Relaxed structures: R-3m Ti8C5(01-12) on Fm-3m Al(100)

2 cells of Ti8C5(01-12) on 9 of Al(100), with [20-2-1] along [011]; the film is strained by −1.8% and −2.5% in the plane and +1.5% along its normal. The learned potential PET-MAD placed the film on the substrate, for up to three pairs of terminations. DFT then relaxed up to 6 Å on each side of the interface, with the rest of the substrate held and the rest of the film rigid, and the same atoms of each slab alone.

The interface (54 Al, 30 C and 48 Ti atoms), relaxed in r2SCAN+rVV10:
132
Lattice="8.4381 0 0 0 8.4381 0 0 0 38.4" pbc="T T F"
Al 1.404 1.403 7.544
Al 4.217 1.403 7.544
Al 7.029 1.403 7.544
Al 1.404 4.216 7.544
Al 4.217 4.216 7.544
Al 7.029 4.216 7.544
Al 1.404 7.028 7.544
Al 4.217 7.028 7.544
Al 7.029 7.028 7.544
Al 2.81 2.811 9.574
Al 5.623 2.811 9.574
Al 8.435 2.811 9.574
Al 2.81 5.624 9.574
Al 5.623 5.624 9.574
Al 8.435 5.624 9.574
Al 2.81 8.436 9.574
Al 5.623 8.436 9.574
Al 8.435 8.436 9.574
Al 1.406 1.406 11.588
Al 4.219 1.406 11.588
Al 7.031 1.406 11.588
Al 1.406 4.219 11.588
Al 4.219 4.219 11.588
Al 7.031 4.219 11.588
Al 1.406 7.032 11.588
Al 4.219 7.032 11.588
Al 7.031 7.032 11.588
Al 0.019 0.02 13.536
Al 5.614 0.015 13.547
Al 2.822 2.806 13.546
Al 2.827 5.649 13.538
Al 2.822 0.013 13.616
Al 5.644 2.837 13.583
Al 8.421 2.847 13.579
Al 5.655 5.615 13.58
Al 8.415 5.606 13.557
Al 1.466 4.246 15.443
Al 7.053 7.103 15.438
Al 4.25 1.448 15.528
Al 7.027 1.404 15.497
Al 1.37 1.484 15.515
Al 4.204 4.223 15.494
Al 1.358 6.992 15.475
Al 4.29 7.006 15.525
Al 7.043 4.244 15.773
Al 2.747 8.396 17.166
Al 0.169 0.06 17.652
Al 2.853 2.557 17.747
Al 2.835 5.821 17.651
Al 5.339 0.08 17.751
Al 0.589 4.261 17.918
Al 7.034 6.254 17.918
Al 7.018 2.276 18.003
Al 5.051 4.241 18.005
Ti 0.763 2.184 19.725
Ti 4.956 6.429 19.722
C 4.934 0.043 19.826
C 2.815 2.163 19.825
Ti 7.033 0.017 19.934
Ti 2.864 0.093 19.895
Ti 4.904 2.131 19.874
Ti 2.788 4.261 19.934
Ti 0.68 6.346 19.865
C 0.708 4.239 19.953
Ti 7.078 4.307 19.974
C 7.011 6.375 19.953
C 2.845 0.074 22.033
Ti 4.949 0.111 21.968
Ti 2.882 2.178 21.968
C 4.957 2.186 22.029
Ti 0.735 4.334 22.017
C 0.74 6.407 22.035
Ti 7.105 6.402 22.017
Ti 0.733 0.048 22.14
C 7.051 0.066 22.057
C 2.837 4.28 22.057
C 7.065 4.294 22.077
Ti 2.818 6.4 22.139
Ti 7.034 2.178 22.151
Ti 4.948 4.263 22.151
C 0.749 0.087 24.244
Ti 2.822 0.052 24.241
Ti 4.985 2.215 24.162
C 7.07 2.192 24.249
C 4.963 4.301 24.249
Ti 0.772 6.44 24.165
C 2.856 6.416 24.244
Ti 7.109 0.118 24.25
Ti 0.72 2.169 24.314
Ti 2.889 4.338 24.25
Ti 7.036 4.266 24.253
Ti 4.938 6.39 24.314
Ti 0.76 0.142 26.355
C 2.865 0.093 26.434
C 7.091 0.098 26.431
C 0.76 2.21 26.421
Ti 7.123 2.203 26.355
C 2.872 4.317 26.431
C 7.084 4.312 26.434
Ti 4.979 4.361 26.355
Ti 2.904 6.422 26.355
C 4.979 6.429 26.421
Ti 4.98 0.064 26.502
Ti 2.836 2.212 26.502
Ti 0.761 4.283 26.502
Ti 7.054 6.431 26.502
Ti 2.899 0.128 28.585
C 4.988 0.107 28.608
Ti 7.075 0.085 28.579
C 2.878 2.216 28.61
Ti 4.958 2.189 28.626
Ti 0.802 2.251 28.555
C 0.769 4.326 28.608
Ti 2.856 4.304 28.579
Ti 7.118 4.348 28.585
Ti 0.739 6.408 28.626
C 7.098 6.435 28.61
Ti 5.021 6.47 28.555
Ti 0.774 0.053 30.724
Ti 4.991 0.167 30.676
Ti 2.939 2.22 30.678
Ti 7.044 2.219 30.725
Ti 4.993 4.272 30.724
Ti 0.772 4.386 30.676
Ti 2.825 6.438 30.725
Ti 7.158 6.439 30.678
C 4.998 2.225 30.781
C 0.779 6.444 30.781
C 2.869 0.093 30.855
C 7.114 0.122 30.858
C 2.896 4.341 30.858
C 7.088 4.312 30.855

The strained slab of R-3m Ti8C5(01-12) alone (30 C and 48 Ti atoms), relaxed in r2SCAN+rVV10:
78
Lattice="8.4381 0 0 0 8.4381 0 0 0 25.6" pbc="T T F"
C 4.935 0.054 7.286
C 2.814 2.175 7.286
C 0.716 4.273 7.286
C 7.033 6.394 7.286
Ti 4.874 2.114 7.444
Ti 0.785 2.244 7.388
Ti 0.655 6.333 7.444
Ti 5.004 6.463 7.388
Ti 7 0.02 7.486
Ti 2.863 0.103 7.491
Ti 2.781 4.239 7.486
Ti 7.082 4.322 7.491
C 2.835 0.075 9.548
Ti 4.939 0.101 9.493
C 7.046 0.067 9.549
Ti 2.861 2.179 9.493
C 4.938 2.177 9.547
Ti 0.72 4.32 9.493
C 2.827 4.286 9.549
C 7.054 4.294 9.548
C 0.718 6.396 9.547
Ti 7.08 6.398 9.493
Ti 0.719 0.025 9.592
Ti 7.004 2.178 9.592
Ti 4.938 4.244 9.592
Ti 2.785 6.397 9.592
Ti 4.979 2.219 11.644
Ti 0.759 6.438 11.644
Ti 2.803 0.043 11.71
C 0.735 0.084 11.717
Ti 7.101 0.121 11.709
C 7.062 2.193 11.717
Ti 2.881 4.34 11.709
C 4.954 4.303 11.717
Ti 7.022 4.261 11.71
C 2.843 6.412 11.717
Ti 0.71 2.17 11.784
Ti 4.929 6.389 11.784
Ti 0.75 0.142 13.824
Ti 7.113 2.203 13.824
Ti 4.969 4.361 13.824
Ti 2.894 6.422 13.824
C 2.855 0.093 13.903
C 7.081 0.098 13.9
C 0.75 2.211 13.89
C 2.862 4.317 13.9
C 7.074 4.312 13.903
C 4.969 6.429 13.89
Ti 4.971 0.065 13.971
Ti 2.826 2.212 13.971
Ti 0.751 4.284 13.971
Ti 7.045 6.431 13.971
Ti 7.066 0.085 16.048
Ti 0.792 2.251 16.024
Ti 2.846 4.304 16.048
Ti 5.011 6.471 16.024
Ti 2.889 0.129 16.054
C 4.978 0.107 16.077
C 2.869 2.216 16.079
Ti 4.948 2.189 16.095
C 0.759 4.326 16.077
Ti 7.108 4.348 16.054
Ti 0.729 6.408 16.095
C 7.088 6.435 16.079
Ti 4.981 0.167 18.145
Ti 2.93 2.22 18.147
Ti 0.762 4.386 18.145
Ti 7.149 6.439 18.147
Ti 0.765 0.053 18.194
C 4.989 2.225 18.25
Ti 7.035 2.219 18.195
Ti 4.984 4.272 18.194
C 0.77 6.444 18.25
Ti 2.816 6.438 18.195
C 2.86 0.093 18.325
C 7.105 0.122 18.327
C 2.886 4.341 18.327
C 7.079 4.312 18.325

The interface (54 Al, 30 C and 48 Ti atoms), relaxed in r2SCAN+rVV10:
132
Lattice="8.4381 0 0 0 8.4381 0 0 0 38.4" pbc="T T F"
Al 1.404 1.403 7.516
Al 4.217 1.403 7.516
Al 7.029 1.403 7.516
Al 1.404 4.216 7.516
Al 4.217 4.216 7.516
Al 7.029 4.216 7.516
Al 1.404 7.028 7.516
Al 4.217 7.028 7.516
Al 7.029 7.028 7.516
Al 2.81 2.811 9.546
Al 5.623 2.811 9.546
Al 8.435 2.811 9.546
Al 2.81 5.624 9.546
Al 5.623 5.624 9.546
Al 8.435 5.624 9.546
Al 2.81 8.436 9.546
Al 5.623 8.436 9.546
Al 8.435 8.436 9.546
Al 1.406 1.406 11.56
Al 4.219 1.406 11.56
Al 7.031 1.406 11.56
Al 1.406 4.219 11.56
Al 4.219 4.219 11.56
Al 7.031 4.219 11.56
Al 1.406 7.032 11.56
Al 4.219 7.032 11.56
Al 7.031 7.032 11.56
Al 5.637 5.627 13.545
Al 8.423 5.625 13.549
Al 2.811 0.013 13.557
Al 5.63 0.006 13.568
Al 8.432 0.009 13.565
Al 2.809 2.814 13.583
Al 5.627 2.819 13.559
Al 8.436 2.818 13.553
Al 2.811 5.626 13.562
Al 7.031 4.229 15.44
Al 1.354 6.997 15.45
Al 4.256 6.995 15.437
Al 1.371 1.446 15.48
Al 4.26 1.44 15.494
Al 7.03 1.384 15.567
Al 1.439 4.229 15.575
Al 4.182 4.215 15.571
Al 7.028 7.087 15.554
Al 2.806 8.381 17.069
Al 5.657 2.833 17.442
Al 8.412 2.842 17.403
Al 5.636 5.637 17.361
Al 8.416 5.648 17.411
Al 2.802 5.731 17.677
Al 0.218 0.019 17.826
Al 5.39 0.04 17.815
Al 2.814 2.554 17.776
Ti 6.999 4.307 19.645
Ti 2.792 0.074 19.734
C 4.899 0 19.846
Ti 4.928 6.333 19.836
C 0.677 0.025 19.857
Ti 0.731 2.136 19.862
C 2.791 2.143 19.851
C 0.629 4.192 19.924
C 4.928 4.263 19.926
Ti 4.859 2.142 19.983
Ti 2.78 4.212 20.036
Ti 0.636 6.32 19.987
C 6.985 6.319 19.983
Ti 7.002 8.385 20.051
Ti 2.823 2.151 22.031
C 7.014 0.012 22.114
Ti 4.927 0.052 22.107
C 4.906 2.129 22.091
C 2.797 4.237 22.115
Ti 4.882 4.2 22.122
Ti 0.71 4.274 22.131
C 0.695 6.348 22.095
Ti 7.059 6.363 22.089
Ti 0.668 8.425 22.105
Ti 6.986 2.106 22.175
Ti 2.778 6.322 22.19
Ti 7.031 0.062 24.213
Ti 4.947 2.136 24.208
Ti 2.81 4.278 24.216
Ti 0.733 6.363 24.216
C 0.699 0.029 24.296
C 4.916 0.025 24.283
C 7.024 2.135 24.301
C 0.698 4.249 24.292
C 4.913 4.24 24.302
C 2.809 6.355 24.307
Ti 0.665 2.135 24.369
Ti 7.022 4.21 24.371
Ti 4.882 6.353 24.372
Ti 2.805 8.436 24.372
Ti 7.077 2.188 26.414
Ti 2.858 6.407 26.414
C 2.823 0.042 26.478
Ti 4.905 0.016 26.478
Ti 0.742 0.072 26.486
C 0.714 2.153 26.478
Ti 0.686 4.235 26.478
Ti 4.961 4.291 26.486
C 7.042 4.261 26.478
C 4.933 6.372 26.478
Ti 2.789 2.119 26.56
Ti 7.008 6.338 26.56
Ti 2.827 0.084 28.589
Ti 0.753 2.159 28.588
Ti 7.046 4.303 28.589
Ti 4.973 6.378 28.588
C 0.711 0.041 28.652
Ti 7.049 0.017 28.689
C 4.949 0.058 28.657
C 2.83 2.158 28.676
Ti 4.907 2.16 28.688
Ti 2.83 4.236 28.689
C 0.73 4.277 28.657
C 4.93 4.26 28.652
Ti 0.688 6.379 28.688
C 7.049 6.377 28.676
Ti 0.685 0.017 30.701
Ti 4.979 0.088 30.708
Ti 4.904 4.236 30.701
Ti 0.76 4.308 30.708
Ti 6.996 2.11 30.821
Ti 2.883 2.212 30.77
Ti 2.777 6.329 30.821
Ti 7.102 6.431 30.77
C 7.053 0.059 30.926
C 4.949 2.162 30.926
C 2.834 4.278 30.926
C 0.73 6.381 30.926

The strained slab of R-3m Ti8C5(01-12) alone (30 C and 48 Ti atoms), relaxed in r2SCAN+rVV10:
78
Lattice="8.4381 0 0 0 8.4381 0 0 0 25.6" pbc="T T F"
C 0.679 0.01 7.266
C 2.771 2.102 7.295
C 0.64 4.19 7.274
C 4.898 4.229 7.266
C 6.99 6.322 7.295
C 4.859 8.409 7.274
Ti 2.771 0.052 7.351
Ti 0.721 2.102 7.352
Ti 4.831 2.103 7.439
Ti 2.771 4.162 7.438
Ti 6.99 4.271 7.352
Ti 0.612 6.322 7.439
Ti 4.94 6.321 7.352
Ti 6.99 8.381 7.438
Ti 4.917 0.029 9.534
C 6.997 0 9.51
Ti 2.802 2.134 9.471
C 4.888 2.109 9.51
Ti 0.698 4.248 9.534
C 2.778 4.219 9.51
Ti 4.854 4.185 9.525
C 0.669 6.328 9.51
Ti 7.021 6.353 9.471
Ti 0.635 8.404 9.525
Ti 6.964 2.076 9.568
Ti 2.745 6.295 9.568
Ti 7.013 0.049 11.618
Ti 4.937 2.125 11.618
Ti 2.794 4.268 11.618
Ti 0.718 6.344 11.618
C 0.683 0.014 11.7
C 4.902 0.015 11.699
C 7.016 2.128 11.705
C 0.683 4.234 11.699
C 4.902 4.233 11.7
C 2.797 6.347 11.705
Ti 0.653 2.124 11.784
Ti 7.012 4.203 11.784
Ti 4.872 6.343 11.784
Ti 2.793 8.422 11.784
Ti 7.062 2.175 13.82
Ti 2.843 6.394 13.82
C 2.808 0.029 13.884
Ti 4.89 0.003 13.884
Ti 0.727 0.059 13.893
C 0.7 2.139 13.884
Ti 0.671 4.222 13.884
C 7.027 4.248 13.884
Ti 4.946 4.278 13.893
C 4.919 6.358 13.884
Ti 2.774 2.106 13.966
Ti 6.993 6.325 13.966
Ti 2.813 0.071 15.995
Ti 0.739 2.146 15.995
Ti 7.032 4.29 15.995
Ti 4.958 6.365 15.995
C 0.697 0.027 16.058
C 4.935 0.045 16.063
Ti 7.035 0.004 16.095
C 2.816 2.145 16.082
Ti 4.893 2.147 16.094
Ti 2.816 4.223 16.095
C 4.916 4.246 16.058
C 0.716 4.264 16.063
Ti 0.674 6.366 16.094
C 7.035 6.364 16.082
Ti 0.671 0.004 18.107
Ti 4.965 0.075 18.114
Ti 4.89 4.223 18.107
Ti 0.746 4.294 18.114
Ti 6.982 2.096 18.227
Ti 2.869 2.199 18.177
Ti 2.763 6.316 18.227
Ti 7.088 6.418 18.177
C 7.038 0.046 18.332
C 4.934 2.149 18.332
C 2.82 4.265 18.332
C 0.715 6.368 18.332
